Relaxed structures from a DFT study of these cases:
- WF6 adsorbed on a full inhibitor layer of acetylacetone (enol) (bound by Hacac + NH2* → C5H7O2* + NH3; 3.4 per nm²) on amorphous Si3N4 with 4.3 NH2 and 4.3 NH per nm²
- the reaction WF6 → WF5* + F* at a full inhibitor layer of acetylacetone (enol) (bound by Hacac + NH2* → C5H7O2* + NH3; 3.4 per nm²) on amorphous Si3N4 with 4.3 NH2 and 4.3 NH per nm²
- the reaction [C5H7O2]* + WF6 → F* + [C5H7O2]WF5 at a full inhibitor layer of acetylacetone (enol) (bound by Hacac + NH2* → C5H7O2* + NH3; 3.4 per nm²) on amorphous Si3N4 with 4.3 NH2 and 4.3 NH per nm²
- the reaction N-H* + WF6 → N-WF5* + HF at a full inhibitor layer of acetylacetone (enol) (bound by Hacac + NH2* → C5H7O2* + NH3; 3.4 per nm²) on amorphous Si3N4 with 4.3 NH2 and 4.3 NH per nm²
- WF6 adsorbed on a full inhibitor layer of acetylacetone (enol) (bound by Hacac + NH2* → C5H7O2* + NH3; 3.4 per nm²), less one molecule per cell, on amorphous Si3N4 with 4.3 NH2 and 4.3 NH per nm²
- the reaction N-H* + WF6 → N-WF5* + HF at a full inhibitor layer of acetylacetone (enol) (bound by Hacac + NH2* → C5H7O2* + NH3; 3.4 per nm²), less one molecule per cell, on amorphous Si3N4 with 4.3 NH2 and 4.3 NH per nm²
- the reaction WF6 → WF5* + F* at a full inhibitor layer of acetylacetone (enol) (bound by Hacac + NH2* → C5H7O2* + NH3; 3.4 per nm²), less one molecule per cell, on amorphous Si3N4 with 4.3 NH2 and 4.3 NH per nm²
- the reaction [C5H7O2]* + WF6 → F* + [C5H7O2]WF5 at a full inhibitor layer of acetylacetone (enol) (bound by Hacac + NH2* → C5H7O2* + NH3; 3.4 per nm²), less one molecule per cell, on amorphous Si3N4 with 4.3 NH2 and 4.3 NH per nm²

They can include metastable forms and reference structures, such as a clean host or a free molecule. Learned potentials proposed many of the starting structures, and made any amorphous part.

A slab (C15F6H43N43O6Si31W), relaxed in r2SCAN+rVV10 with the first 39 atoms held:
145
Lattice="10.7284 0 0 0.5929 10.8538 0 0 0 27.5" pbc="T T F"
H 2.188 4.547 6
H 5.754 2.33 6.18
H 10.494 4.261 6.169
H 3.997 7.335 6.398
H 6.981 8.052 6.417
H 3.483 2.948 6.589
H 6.258 10.457 6.727
H 5.228 4.859 6.786
Si 1.007 4.577 6.898
H 1.956 8.568 7.009
H 10.335 1.802 7.178
N 3.734 6.919 7.282
Si 5.192 1.868 7.478
N 3.711 2.662 7.536
N 8.811 6.255 7.483
H 2.967 10.382 7.474
N 5.474 0.144 7.553
H 8.732 0.884 7.605
H 11.187 8.916 7.608
N 0.959 6.191 7.706
Si 7.428 7.49 7.714
N 8.138 0.096 7.828
Si 4.791 5.75 7.882
Si 2.231 7.385 7.867
N 10.335 8.554 8.019
N 1.193 3.546 8.275
Si 10.277 6.88 8.401
N 3.258 10.443 8.433
Si 10.619 2.415 8.501
N 6.178 6.616 8.522
Si 6.697 0.455 8.707
N 6.376 2.136 8.839
Si 2.889 3.427 8.774
Si 9.291 9.658 8.783
Si 8.696 4.95 8.914
N 7.897 8.588 8.904
N 9.094 3.269 8.985
N 3.942 4.813 9.137
N 2.371 7.853 9.543
Si 2.256 0.795 9.617
N 0.534 1.134 9.563
Si 3.484 9.263 9.634
Si 7.501 3.023 9.84
N 9.793 5.967 9.787
N 7.271 4.734 9.888
N 3.066 2.265 10.004
N 4.98 8.64 10.028
Si 6.642 8.915 10.033
Si 6.424 6.192 10.209
N 7.1 10.528 10.345
N 9.645 10.514 10.326
Si 3.935 5.094 10.827
N 3.422 10.562 10.808
Si 10.526 0.264 10.909
Si 1.961 7.078 11.109
N 7.064 7.574 11.054
N 5.015 6.291 11.243
N 2.316 5.351 11.312
Si 10.03 5.753 11.448
N 7.801 2.444 11.453
Si 8.417 10.342 11.518
Si 3.665 2.446 11.623
N 4.648 3.786 11.589
Si 4.696 7.945 11.633
N 0.958 9.684 11.638
N 11.102 7.064 11.735
N 10.528 4.115 11.783
N 4.742 1.262 12.244
N 3.031 7.994 12.154
N 10.504 1.366 12.278
Si 9.444 2.781 12.287
Si 1.433 4.239 12.338
Si 4.384 10.695 12.257
Si 10.63 8.566 12.439
N 8.941 8.859 12.39
H 5.138 3.989 12.459
N 8.72 6.018 12.517
Si 7.919 7.492 12.489
Si 6.463 1.779 12.551
N 2.228 2.713 12.598
N 5.291 9.266 12.614
N 7.388 0.39 12.913
Si 2.131 9.354 12.872
Si 1.287 1.384 13.224
H 8.664 5.412 13.328
N 2.946 10.825 13.314
H 5.427 9.103 13.608
H 7.767 10.653 13.706
N 6.204 2.913 13.805
H 3.676 6.139 13.839
F 7.001 7.491 13.802
N 9.049 3.235 13.887
O 1.216 4.912 13.86
N 0.853 8.777 13.893
H 7.01 3.43 14.14
H 3.819 4.418 14.194
H 9.702 3.844 14.375
H 8.763 2.489 14.503
H 5.565 2.664 14.546
C 3.469 5.373 14.592
H 0.976 8.065 14.604
O 0.819 1.662 14.794
C 2.003 5.322 14.85
H 8.952 8.934 14.93
H 9.417 0.467 15.138
H 3.503 1.394 15.153
F 4.418 8.545 15.433
H 4.024 5.614 15.496
O 9.868 5.475 15.633
H 2.922 2.93 15.809
H 8.625 7.453 15.825
O 6.565 9.474 15.833
C 1.514 1.359 15.918
C 8.788 8.536 15.932
C 2.921 1.847 15.961
C 1.473 5.697 16.046
C 9.244 0.792 16.167
H 9.315 1.881 16.184
C 10.797 5.74 16.399
H 8.253 0.501 16.506
C 7.597 9.133 16.534
H 9.652 8.705 16.571
F 6.062 6.907 16.67
H 2.176 6.014 16.804
H 3.398 1.616 16.91
C 0.944 0.696 16.951
C 10.296 0.24 17.09
W 5.24 8.502 17.133
F 3.574 7.749 17.504
F 4.551 10.148 17.587
H 1.586 0.455 17.789
O 6.25 0.757 17.767
C 10.512 6.164 17.823
C 7.291 9.248 17.91
H 9.439 6.165 18.003
H 10.932 7.154 18.022
O 10.575 10.32 17.995
H 10.998 5.475 18.519
C 7.042 10.647 18.462
H 7.825 8.611 18.608
F 5.387 7.974 18.943
C 7.128 10.7 19.957
H 6.218 0.823 20.311
H 8.166 10.518 20.252
H 6.519 9.905 20.393

A slab (C10FH36N43O4Si31), relaxed in r2SCAN+rVV10 with the first 39 atoms held:
125
Lattice="10.7284 0 0 0.5929 10.8538 0 0 0 27.5" pbc="T T F"
H 2.188 4.547 6
H 5.754 2.33 6.18
H 10.494 4.261 6.169
H 3.997 7.335 6.398
H 6.981 8.052 6.417
H 3.483 2.948 6.589
H 6.258 10.457 6.727
H 5.228 4.859 6.786
Si 1.007 4.577 6.898
H 1.956 8.568 7.009
H 10.335 1.802 7.178
N 3.734 6.919 7.282
Si 5.192 1.868 7.478
N 3.711 2.662 7.536
N 8.811 6.255 7.483
H 2.967 10.382 7.474
N 5.474 0.144 7.553
H 8.732 0.884 7.605
H 11.187 8.916 7.608
N 0.959 6.191 7.706
Si 7.428 7.49 7.714
N 8.138 0.096 7.828
Si 4.791 5.75 7.882
Si 2.231 7.385 7.867
N 10.335 8.554 8.019
N 1.193 3.546 8.275
Si 10.277 6.88 8.401
N 3.258 10.443 8.433
Si 10.619 2.415 8.501
N 6.178 6.616 8.522
Si 6.697 0.455 8.707
N 6.376 2.136 8.839
Si 2.889 3.427 8.774
Si 9.291 9.658 8.783
Si 8.696 4.95 8.914
N 7.897 8.588 8.904
N 9.094 3.269 8.985
N 3.942 4.813 9.137
N 2.371 7.853 9.543
Si 2.263 0.797 9.615
N 0.543 1.134 9.552
Si 3.487 9.262 9.632
Si 7.5 3.025 9.84
N 9.783 5.973 9.792
N 7.272 4.736 9.887
N 3.069 2.268 10.008
N 4.985 8.639 10.023
Si 6.646 8.916 10.036
Si 6.425 6.193 10.212
N 7.101 10.531 10.345
N 9.646 10.523 10.312
Si 3.929 5.093 10.827
N 3.432 10.563 10.805
Si 10.53 0.261 10.888
Si 1.959 7.075 11.107
N 7.055 7.578 11.073
N 5.013 6.289 11.24
N 2.309 5.347 11.31
N 7.796 2.452 11.453
Si 10.014 5.761 11.455
Si 8.425 10.353 11.511
Si 3.66 2.452 11.631
N 4.64 3.792 11.604
Si 4.704 7.942 11.625
N 0.968 9.679 11.608
N 11.102 7.062 11.741
N 10.506 4.118 11.793
N 3.038 7.993 12.147
N 4.742 1.271 12.253
N 10.499 1.357 12.253
Si 9.436 2.769 12.297
Si 1.418 4.241 12.338
Si 4.386 10.705 12.255
Si 10.636 8.575 12.428
N 8.956 8.877 12.368
H 5.14 4.001 12.468
N 8.706 6.026 12.537
Si 7.931 7.519 12.503
Si 6.468 1.786 12.558
N 2.215 2.715 12.598
N 5.283 9.27 12.61
Si 2.136 9.361 12.847
N 7.393 0.395 12.902
Si 1.271 1.379 13.204
N 2.947 10.831 13.306
H 8.869 5.627 13.46
H 5.529 9.117 13.579
H 7.891 10.685 13.735
N 6.224 2.919 13.815
H 3.624 6.152 13.835
F 7.053 7.593 13.842
N 9.074 3.096 13.936
O 1.194 4.916 13.851
N 0.864 8.797 13.871
H 7.079 3.335 14.18
H 9.596 3.841 14.389
H 3.769 4.484 14.376
H 9.051 2.287 14.541
H 5.552 2.694 14.533
H 0.951 8.123 14.621
C 3.389 5.47 14.658
O 0.772 1.621 14.768
C 1.912 5.42 14.845
H 9.595 0.034 14.876
H 3.42 1.803 15.142
O 9.738 5.566 15.379
H 3.899 5.811 15.557
C 9.357 -0.001 15.939
C 1.491 1.283 15.867
C 2.789 2 16.015
C 1.294 5.863 15.974
H 2.607 3.078 16.053
H 9.143 10.143 16.116
C 10.587 5.861 16.224
H 9.047 1.001 16.252
C 11.151 10.425 16.742
C 1.05 0.378 16.761
H 1.929 6.239 16.766
H 3.314 1.692 16.916
O 11.1 9.419 17.44
H 1.711 0.145 17.587
C 10.166 6.276 17.605
H 9.106 6.077 17.744
H 10.358 7.347 17.726
H 10.755 5.758 18.366
